Relaxed crystal structures

Ca4InN (Cmcm), relaxed in r2SCAN+rVV10:
{"group": "Cmcm", "cell": {"a": 5.056, "b": 17.8, "c": 7.012}, "sites": [["Ca", "4a", 0, 0, 0], ["Ca", "4c", 0, 0.4146, 0.25], ["Ca", "8f", 0, 0.1826, 0.5111], ["In", "4c", 0, 0.6186, 0.25], ["N", "4c", 0, 0.9061, 0.25]]}

MnAl2Si (P63/mmc), relaxed in r2SCAN+rVV10:
{"group": "P6_3/mmc", "cell": {"a": 3.978, "c": 7.926}, "sites": [["Mn", "2c", "1/3", "2/3", 0.25], ["Al", "4f", "1/3", "2/3", 0.5797], ["Si", "2b", 0, 0, 0.25]]}

MnAl2Si (P42/mnm), relaxed in r2SCAN+rVV10:
{"group": "P4_2/mnm", "cell": {"a": 5.907, "c": 6.901}, "sites": [["Mn", "4f", 0.3367, 0.3367, 0], ["Si", "4c", 0, 0.5, 0], ["Al", "8j", 0.1618, 0.1618, 0.2694]]}

MnAl2Si (P21/c), relaxed in r2SCAN+rVV10:
{"group": "P2_1/n", "cell": {"a": 6.253, "b": 6.269, "c": 6.03, "beta": 86.72}, "sites": [["Mn", "4e", 0.3431, 0.3437, 0.0153], ["Si", "4e", 0.1526, 0.1547, 0.2752], ["Al", "4e", 0.1509, 0.149, 0.7502], ["Al", "2c", 0, 0.5, 0], ["Al", "2b", 0, 0.5, 0.5]]}

AcFeN2 (P3121), relaxed in r2SCAN+rVV10:
{"group": "P3_121", "cell": {"a": 5.743, "c": 6.582}, "sites": [["Fe", "3a", 0.4214, 0, "1/3"], ["Ac", "3b", 0.3469, 0, "5/6"], ["N", "6c", 0.1331, 0.6984, 0.4604]]}

AcFeN2 (P4/nmm), relaxed in r2SCAN+rVV10:
{"group": "P4/nmm", "origin": 2, "cell": {"a": 3.891, "c": 7.627}, "sites": [["Ac", "2c", 0.25, 0.25, 0.816], ["Fe", "2c", 0.25, 0.25, 0.4134], ["N", "2c", 0.25, 0.25, 0.1546], ["N", "2b", 0.75, 0.25, 0.5]]}

Mn3Pd5Sn2 (R-3m), relaxed in r2SCAN+rVV10:
{"group": "R-3m", "cell": {"a": 4.473, "c": 54.856}, "sites": [["Mn", "3a", 0, 0, 0], ["Mn", "3b", 0, 0, 0.5], ["Mn", "6c", 0, 0, 0.0994], ["Mn", "6c", 0, 0, 0.3016], ["Pd", "6c", 0, 0, 0.0489], ["Pd", "6c", 0, 0, 0.15], ["Pd", "6c", 0, 0, 0.2508], ["Pd", "6c", 0, 0, 0.3497], ["Pd", "6c", 0, 0, 0.4497], ["Sn", "6c", 0, 0, 0.2004], ["Sn", "6c", 0, 0, 0.3994]]}

Pu2Rh2Bi (P4/mbm), relaxed in r2SCAN+rVV10:
{"group": "P4/mbm", "cell": {"a": 7.637, "c": 3.678}, "sites": [["Pu", "4g", 0.1736, 0.6736, 0], ["Rh", "4h", 0.3702, 0.8702, 0.5], ["Bi", "2b", 0, 0, 0.5]]}
